Relaxed structures from a DFT study of Zn at the Σ5 (001) twist grain boundary in fcc Cu

They can include metastable forms and reference structures, such as a clean host or a free molecule. Learned potentials proposed many of the starting structures, and made any amorphous part.

A bicrystal and its third vector (Cu74Zn), relaxed in r2SCAN:
75
Lattice="5.6536 0 0.0047 0 5.6536 -0.0009 -2.7992 -0.5305 27.4795" pbc="T T T"
Cu 1.97 0.355 0.183
Cu 4.275 1.349 0.191
Cu 0.789 2.521 0.192
Cu 5.45 4.824 0.183
Cu 2.564 2.004 1.925
Cu 4.79 3.12 1.924
Cu 1.448 4.232 1.922
Cu 3.676 5.347 1.921
Cu 0.295 0.846 1.986
Cu 1.998 0.282 3.726
Cu 4.244 1.414 3.726
Cu 0.859 2.552 3.725
Cu 3.12 3.676 3.736
Cu -0.272 4.798 3.725
Cu 0.292 0.847 5.51
Cu 2.554 1.98 5.518
Cu 4.818 3.11 5.521
Cu 1.423 4.243 5.521
Cu 3.689 5.369 5.522
Cu 1.988 0.285 7.308
Cu 4.252 1.412 7.309
Cu 0.858 2.544 7.308
Cu 3.121 3.675 7.311
Cu -0.27 4.807 7.321
Cu 0.296 0.856 9.104
Cu 2.555 1.978 9.095
Cu -0.838 3.102 9.105
Cu 1.432 4.239 9.105
Cu 3.678 5.373 9.104
Cu -0.272 4.808 10.847
Cu 1.998 0.306 10.908
Cu 4.228 1.422 10.907
Cu 0.884 2.535 10.906
Cu 3.112 3.651 10.904
Cu -0.777 3.128 12.643
Cu 1.407 4.297 12.644
Cu 3.701 5.307 12.65
Cu 0.233 0.835 12.651
Cu 2.562 1.98 12.871
Zn -0.252 4.814 14.607
Cu 3.057 0.32 14.826
Cu 0.907 1.514 14.82
Cu -1.401 2.463 14.823
Cu 2.108 3.667 14.815
Cu 1.43 -0.277 16.582
Cu -0.806 0.842 16.585
Cu 2.579 1.992 16.64
Cu 0.314 3.14 16.581
Cu 3.729 4.256 16.585
Cu 3.147 0.288 18.386
Cu 0.875 1.424 18.389
Cu -1.369 2.56 18.388
Cu 2.011 3.693 18.389
Cu -0.246 4.817 18.397
Cu 1.45 -0.27 20.182
Cu -0.814 0.862 20.182
Cu 2.579 1.991 20.17
Cu 0.319 3.122 20.192
Cu -1.943 4.253 20.182
Cu 3.143 0.298 21.964
Cu 0.886 1.42 21.974
Cu -1.388 2.555 21.974
Cu 2.023 3.687 21.974
Cu -0.247 4.826 21.975
Cu 0.32 3.121 23.714
Cu 1.474 -0.259 23.778
Cu -0.837 0.854 23.775
Cu 2.587 1.968 23.781
Cu -1.954 4.279 23.775
Cu 0.811 1.445 25.518
Cu -1.356 2.629 25.51
Cu 1.994 3.623 25.514
Cu -0.182 4.796 25.506
Cu -2.502 0.302 25.734
Cu 0.336 3.138 27.447
